Relaxed point defects in Si3N4 (Fd-3m)

Each is one defect in a periodic cell, named by the atoms that it adds and removes. Nearby atoms may have rearranged, and its site needn't be the most stable one. Unless it was free, the lattice is the bulk crystal's, which may come from another functional.

B in place of one Si atom (BN48Si35, charge -1), loosely relaxed in r2SCAN:
84
Lattice="-7.7303 -3.8651 3.8651 -3.8651 3.8651 7.7303 -3.8651 7.7303 -3.8651" pbc="T T T"
Si -3.85 5.834 -1.948
N -5.73 5.86 -1.88
Si -5.759 7.743 -1.946
N -3.915 5.86 -0.067
N -5.732 7.678 -0.064
Si -1.893 1.92 0.012
N -9.648 3.851 -0.014
Si -7.768 3.879 0.013
Si -5.793 5.801 -0.003
N -3.804 1.875 0.058
N -5.857 3.925 0.055
N -7.666 5.747 0.051
Si -6.77 0.966 0.97
B -10.628 4.829 0.968
Si -6.763 8.695 0.967
N -3.805 0.056 1.876
N -9.714 1.87 1.88
Si -3.864 1.93 1.93
N -1.994 1.879 1.878
N -11.608 3.852 1.945
N -7.669 3.919 1.879
Si -5.798 3.87 1.928
N -5.858 5.742 1.871
N -9.648 5.814 1.947
Si -7.768 5.785 1.918
Si -9.676 7.694 1.919
N -7.785 -0.065 1.997
N -5.741 1.991 1.99
N -3.92 3.81 1.985
N -7.793 7.666 1.986
Si -4.834 -0.969 2.903
Si -8.701 2.903 2.894
Si -4.832 6.766 2.897
N -7.745 -1.916 3.85
N -9.598 -0.065 3.81
N -3.922 1.99 3.808
N -5.739 3.811 3.807
Si -11.582 3.879 3.826
Si -9.676 5.785 3.827
N -7.793 5.852 3.801
N -9.609 7.666 3.801
Si -7.717 -0.037 3.878
N -5.851 0.063 3.917
N -7.674 1.875 3.92
Si -5.801 1.933 3.868
N -9.716 3.919 3.926
Si -3.861 3.869 3.865
N -11.543 5.746 3.928
Si -7.73 7.727 3.865
N -5.855 7.789 3.922
N -7.678 9.601 3.917
Si -10.625 0.966 4.825
Si -6.763 4.834 4.831
Si -10.627 8.695 4.832
N -7.678 0.063 5.744
N -5.854 1.875 5.741
N -11.539 3.925 5.736
N -3.812 3.918 5.736
N -9.723 5.742 5.736
N -7.672 7.789 5.74
Si -7.727 1.933 5.794
Si -9.666 3.869 5.797
Si -11.598 5.8 5.801
Si -13.541 7.744 5.836
Si -5.797 7.727 5.798
N -9.605 1.99 5.853
N -7.787 3.811 5.855
N -13.475 5.861 5.864
N -5.733 5.852 5.861
N -11.658 7.678 5.863
Si -8.692 -0.97 6.76
Si -4.827 2.903 6.768
Si -8.697 6.766 6.762
Si -9.665 1.93 7.731
N -7.787 1.989 7.673
N -9.609 3.81 7.675
Si -7.729 3.868 7.733
Si -13.542 5.834 7.744
N -11.661 5.861 7.679
N -9.718 0.056 7.789
N -11.537 1.876 7.791
N -5.859 3.919 7.783
N -9.716 1.88 9.6
Si -11.582 1.92 9.701

B in place of one Si atom (BN48Si35, charge +1, atomic moments summing to 1.4 μB), loosely relaxed in r2SCAN:
84
Lattice="-7.7303 -3.8651 3.8651 -3.8651 3.8651 7.7303 -3.8651 7.7303 -3.8651" pbc="T T T"
Si -3.873 5.791 -1.971
N -5.731 5.86 -1.883
N -9.593 3.825 -0.062
N -3.923 5.837 -0.079
N -5.721 7.678 -0.077
Si -1.925 1.941 -0.002
Si -7.742 3.872 0.013
Si -5.796 5.803 -0.01
N -3.807 1.876 0.06
N -5.868 3.924 0.068
N -7.664 5.757 0.058
Si -6.728 8.734 0.916
Si -6.755 0.963 0.963
Si -10.62 4.843 0.954
N -7.78 7.677 1.834
Si -1.922 0.014 1.917
N -3.797 0.065 1.873
N -9.737 1.855 1.863
Si -3.86 1.942 1.928
N -1.983 1.888 1.867
N -7.677 3.941 1.898
Si -5.8 3.869 1.941
N -5.862 5.749 1.881
Si -9.626 7.752 1.944
N -7.78 -0.057 1.978
N -5.738 1.995 1.987
N -11.643 3.813 1.971
N -3.924 3.818 1.983
Si -7.711 5.832 1.957
N -9.589 5.87 2
Si -4.821 -0.954 2.891
Si -8.698 2.881 2.889
Si -4.793 6.748 2.867
N -7.778 -1.865 3.803
N -9.608 -0.057 3.797
N -3.917 2.012 3.792
N -5.745 3.821 3.809
Si -9.722 5.742 3.83
Si -7.72 0.002 3.865
N -5.841 0.065 3.919
N -7.668 1.871 3.918
Si -5.794 1.937 3.856
Si -11.596 3.847 3.853
N -9.714 3.913 3.911
Si -3.856 3.878 3.856
N -11.542 5.742 3.913
N -7.791 5.937 3.866
N -9.535 7.659 3.863
N -5.713 7.825 3.92
N -7.643 9.711 3.911
B -8.165 7.306 4.371
Si -10.626 0.965 4.824
Si -10.629 8.714 4.847
Si -6.745 4.832 4.851
N -5.842 1.874 5.742
N -11.527 3.917 5.717
N -3.799 3.937 5.725
N -9.73 5.725 5.742
N -7.722 7.739 5.71
N -7.647 0.061 5.755
Si -7.72 1.932 5.793
N -9.594 1.987 5.847
N -7.781 3.811 5.849
Si -9.656 3.855 5.797
Si -11.592 5.799 5.801
N -13.461 5.862 5.846
Si -5.795 7.724 5.779
N -5.732 5.868 5.85
N -11.643 7.68 5.853
Si -4.827 2.925 6.741
Si -8.693 -0.955 6.755
Si -8.737 6.729 6.818
Si -9.651 1.931 7.724
N -7.771 1.988 7.668
N -9.596 3.805 7.668
Si -7.721 3.865 7.73
Si -13.56 5.79 7.701
N -11.648 5.855 7.674
N -9.709 0.062 7.781
N -11.525 1.878 7.779
N -5.852 3.935 7.775
N -9.707 1.884 9.599
Si -9.652 0.015 9.656
Si -11.578 1.94 9.657

B in place of one Si atom (BN48Si35, charge +3), loosely relaxed in r2SCAN:
84
Lattice="-7.7303 -3.8651 3.8651 -3.8651 3.8651 7.7303 -3.8651 7.7303 -3.8651" pbc="T T T"
Si -3.865 5.84 -1.962
Si -1.937 3.832 -1.907
N -5.745 5.837 -1.893
N -3.905 5.887 -0.089
Si -1.97 1.927 0.002
Si -7.608 3.878 0.019
Si -5.752 5.815 -0.013
N -5.739 7.697 -0.04
N -3.815 1.87 0.069
N -5.808 3.927 0.059
N -7.607 5.745 0.063
N -9.67 4.372 0.504
Si -6.788 8.694 0.95
Si -6.765 0.954 1.006
B -11.115 4.837 0.96
N -9.692 5.266 1.398
N -9.716 1.926 1.821
N -3.824 0.048 1.887
Si -1.971 0.001 1.929
Si -3.864 1.928 1.94
N -2.015 1.881 1.882
N -11.747 3.853 1.938
N -7.609 3.928 1.88
Si -5.758 3.861 1.939
N -5.802 5.747 1.876
Si -7.598 5.79 1.925
N -7.791 -0.079 2.013
N -5.74 1.98 2.004
N -3.921 3.812 1.986
N -7.836 7.635 1.993
Si -4.818 -0.981 2.922
Si -8.681 2.916 2.883
Si -4.781 6.738 2.895
N -9.62 -0.042 3.805
N -3.94 1.994 3.822
N -5.733 3.82 3.815
Si -11.597 3.897 3.818
Si -3.874 3.871 3.847
N -7.84 5.846 3.767
N -9.614 7.641 3.775
N -7.884 -1.917 3.85
Si -7.739 -0.033 3.886
N -7.674 1.877 3.921
Si -5.815 1.96 3.854
N -9.724 3.98 3.867
N -11.495 5.764 3.909
Si -7.733 7.712 3.876
N -5.85 7.713 3.913
N -7.629 9.616 3.904
N -5.856 0.006 3.976
Si -9.643 5.816 4.07
Si -10.636 0.976 4.815
Si -6.769 4.815 4.835
Si -10.658 8.718 4.836
N -7.628 0.041 5.741
N -5.856 1.953 5.75
N -11.529 3.942 5.74
N -7.665 7.79 5.724
Si -5.784 0.214 5.814
N -9.615 1.998 5.839
Si -7.757 1.961 5.782
N -7.819 3.819 5.849
Si -9.677 3.855 5.821
N -3.752 3.918 5.768
Si -11.597 5.791 5.825
N -9.724 5.759 5.814
N -5.76 5.84 5.847
N -13.473 5.889 5.897
N -11.7 7.672 5.901
Si -8.677 -0.986 6.719
Si -4.811 2.942 6.787
Si -8.655 6.778 6.793
N -9.71 0.046 7.718
Si -9.676 1.944 7.715
N -7.812 1.983 7.666
N -9.625 3.805 7.693
Si -7.742 3.866 7.737
Si -13.502 5.592 7.721
N -11.698 5.89 7.695
N -11.517 1.862 7.805
N -5.887 3.912 7.78
Si -9.644 -0.015 9.459
N -9.714 1.824 9.663
Si -11.599 1.908 9.704

B in place of one Si atom (BN48Si35, charge +2, atomic moments summing to 2.1 μB), loosely relaxed in r2SCAN:
84
Lattice="-7.7303 -3.8651 3.8651 -3.8651 3.8651 7.7303 -3.8651 7.7303 -3.8651" pbc="T T T"
Si -3.871 5.8 -1.94
N -5.728 5.864 -1.876
N -9.617 3.807 -0.065
N -3.923 5.838 -0.073
N -5.721 7.683 -0.075
Si -1.927 1.945 0.005
Si -7.74 3.866 0.013
Si -5.799 5.805 -0.006
N -3.807 1.88 0.059
N -5.868 3.924 0.066
N -7.672 5.749 0.058
Si -6.718 8.746 0.907
Si -6.751 0.957 0.965
Si -10.632 4.844 0.953
N -7.795 7.662 1.807
Si -1.929 0.019 1.92
N -3.8 0.065 1.874
N -9.736 1.855 1.859
Si -3.861 1.942 1.93
N -1.984 1.888 1.871
N -7.678 3.941 1.891
Si -5.794 3.861 1.94
N -5.866 5.744 1.882
Si -7.717 5.819 1.946
Si -9.639 7.746 1.934
N -7.778 -0.057 1.985
N -5.739 1.992 1.984
N -11.644 3.812 1.976
N -3.922 3.818 1.979
N -9.594 5.867 1.997
Si -4.824 -0.955 2.889
Si -8.69 2.88 2.889
Si -4.777 6.728 2.856
N -7.78 -1.863 3.803
N -9.609 -0.056 3.796
Si -5.792 1.935 3.849
N -3.913 2.012 3.793
N -5.745 3.819 3.81
Si -3.855 3.877 3.85
Si -9.725 5.732 3.814
Si -7.724 0.002 3.87
N -5.841 0.064 3.921
N -7.665 1.869 3.919
Si -11.596 3.847 3.856
N -9.708 3.913 3.908
N -11.538 5.747 3.912
N -7.778 5.941 3.863
N -9.518 7.683 3.865
N -5.693 7.809 3.926
N -7.652 9.762 3.927
B -8.184 7.276 4.402
Si -10.621 0.964 4.827
Si -6.734 4.831 4.855
Si -10.631 8.727 4.855
N -5.844 1.868 5.743
N -11.522 3.917 5.716
N -3.804 3.94 5.723
N -9.723 5.734 5.734
N -7.71 7.752 5.705
N -7.642 0.062 5.758
Si -7.726 1.933 5.793
N -9.595 1.99 5.848
N -7.778 3.812 5.847
Si -9.649 3.854 5.794
Si -11.592 5.796 5.793
N -13.463 5.86 5.851
N -5.727 5.871 5.853
N -11.647 7.676 5.856
Si -4.862 2.954 6.719
Si -8.694 -0.952 6.753
Si -8.736 6.728 6.826
Si -9.65 1.931 7.724
N -7.77 1.989 7.67
N -9.595 3.808 7.667
Si -7.726 3.869 7.733
Si -13.546 5.781 7.703
N -11.654 5.838 7.668
N -9.708 0.06 7.78
N -11.519 1.873 7.773
N -5.859 3.941 7.774
Si -9.659 0.016 9.648
N -9.706 1.883 9.601
Si -11.574 1.942 9.655
Si -13.515 3.859 9.659

B in place of one Si atom (BN48Si35, atomic moments summing to 0.7 μB), loosely relaxed in r2SCAN:
84
Lattice="-7.7303 -3.8651 3.8651 -3.8651 3.8651 7.7303 -3.8651 7.7303 -3.8651" pbc="T T T"
Si -3.867 5.789 -1.976
N -5.729 5.859 -1.882
N -9.593 3.811 -0.064
N -3.921 5.84 -0.079
N -5.722 7.678 -0.076
Si -1.925 1.946 -0.006
Si -7.741 3.867 0.013
N -7.667 5.742 0.049
Si -5.794 5.801 -0.004
N -3.809 1.877 0.062
N -5.86 3.93 0.066
Si -6.753 8.713 0.935
Si -6.768 0.967 0.962
Si -10.613 4.835 0.953
N -7.8 7.68 1.824
Si -1.923 0.013 1.923
N -3.8 0.066 1.874
N -9.733 1.861 1.868
Si -3.864 1.946 1.931
N -1.984 1.888 1.868
N -7.676 3.948 1.899
Si -5.804 3.88 1.939
N -5.854 5.753 1.881
Si -7.707 5.861 1.944
Si -9.603 7.752 1.937
N -7.764 -0.057 2
N -5.741 2.001 1.983
N -11.644 3.814 1.975
N -3.922 3.82 1.981
N -9.592 5.865 1.995
Si -4.823 -0.958 2.896
Si -8.698 2.887 2.886
Si -4.829 6.785 2.913
N -7.778 -1.873 3.806
N -9.607 -0.056 3.79
N -3.918 2.015 3.793
N -5.747 3.822 3.809
Si -9.706 5.751 3.835
Si -7.719 0.002 3.862
N -5.853 0.066 3.908
N -7.67 1.877 3.92
Si -5.794 1.939 3.854
Si -11.597 3.849 3.86
N -9.717 3.912 3.913
Si -3.858 3.879 3.855
N -11.537 5.743 3.912
N -7.806 5.919 3.863
N -9.517 7.657 3.862
N -5.758 7.798 3.936
N -7.65 9.731 3.917
B -8.099 7.329 4.336
Si -10.625 0.966 4.819
Si -6.75 4.837 4.847
Si -10.618 8.703 4.843
N -5.846 1.88 5.74
N -11.533 3.914 5.723
N -3.798 3.937 5.725
N -9.729 5.726 5.743
N -7.719 7.739 5.714
N -7.643 0.063 5.756
Si -7.72 1.933 5.794
N -9.596 1.986 5.848
Si -9.665 3.857 5.798
Si -11.596 5.793 5.803
N -13.463 5.857 5.84
Si -13.516 7.736 5.794
N -11.64 7.673 5.846
N -7.784 3.813 5.85
N -5.731 5.858 5.856
Si -4.826 2.926 6.747
Si -8.689 -0.956 6.757
Si -8.732 6.736 6.808
Si -9.655 1.931 7.726
N -7.769 1.985 7.67
N -9.599 3.805 7.672
Si -7.725 3.866 7.73
Si -13.554 5.731 7.698
N -11.639 5.872 7.673
N -9.709 0.061 7.78
N -11.525 1.875 7.782
N -5.859 3.938 7.781
N -9.706 1.879 9.6
Si -13.509 3.857 9.602
Si -11.579 1.942 9.656
